Tetragonal KCuTiN2 from first principles

KCuTiN2 was derived from RbCuTiN2 (P-4m2; itself a randomly generated crystal) by replacing Rb by K.

How was it computed?
PBEsol: plane-wave DFT (VASP), gave the structure
G0W0@PBE: many-body GW (ABINIT), at the PBEsol geometry
MACE-MPA-0: machine-learned potential, relaxed for itself

Computing times, on virtual CPUs of a shared server
Method | k-points | One run
PBEsol (VASP) | 7×7×4 | not given
TPSS (Quantum ESPRESSO) | 7×7×4 | 11 min on 2 CPUs
B3PW91 (PySCF) | 4×4×2 | not given
G0W0@PBE (ABINIT) | 3×3×2 | not given
MACE-MPA-0 | n/a | under 1 s on 1 CPU
One run is the wall time to compute the 5-atom cell from scratch, at fixed geometry with those k-points, plus any analysis of its bands, orbitals and charges, which differs between methods.

The G0W0@PBE k-mesh misses a band edge, which was reached by a step of 0.23 eV along the PBEsol bands.

Where are the atoms?
{"space_group": "P-4m2 (No. 115)", "abc_angstrom": [3.556, 3.556, 6.159], "angles": [90, 90, 90], "sites": [["N", "2g", 0.5, 0, 0.348], ["Ti", "1c", 0.5, 0.5, 0.5], ["Cu", "1d", 0, 0, 0.5], ["K", "1a", 0, 0, 0]]}

What does the calculation predict?
Band gap (eV): PBEsol gives 1.02, G0W0@PBE gives 1.23
Formation energy (eV/atom): PBEsol gives −0.672, MACE-MPA-0 gives −0.587
Volume per atom (Å³): PBEsol gives 15.57, MACE-MPA-0 gives 16.20
Bulk modulus (GPa): PBEsol gives 80, MACE-MPA-0 gives 74
Harmonic-mean electron mass (m_e): PBEsol gives 0.449

In PBEsol the gap is indirect; the valence edge is mainly N p and Cu d; the conduction edge is mainly N s and Cu s. The hybrid B3PW91 in the program PySCF disagrees on the band gap, giving 2.44 eV. Local-orbital PBEsol in the program SIESTA disagrees on the formation energy, giving −0.852 eV/atom.

What is known of its stability?
At 0 K, PBEsol finds no imaginary vibration at the zone centre.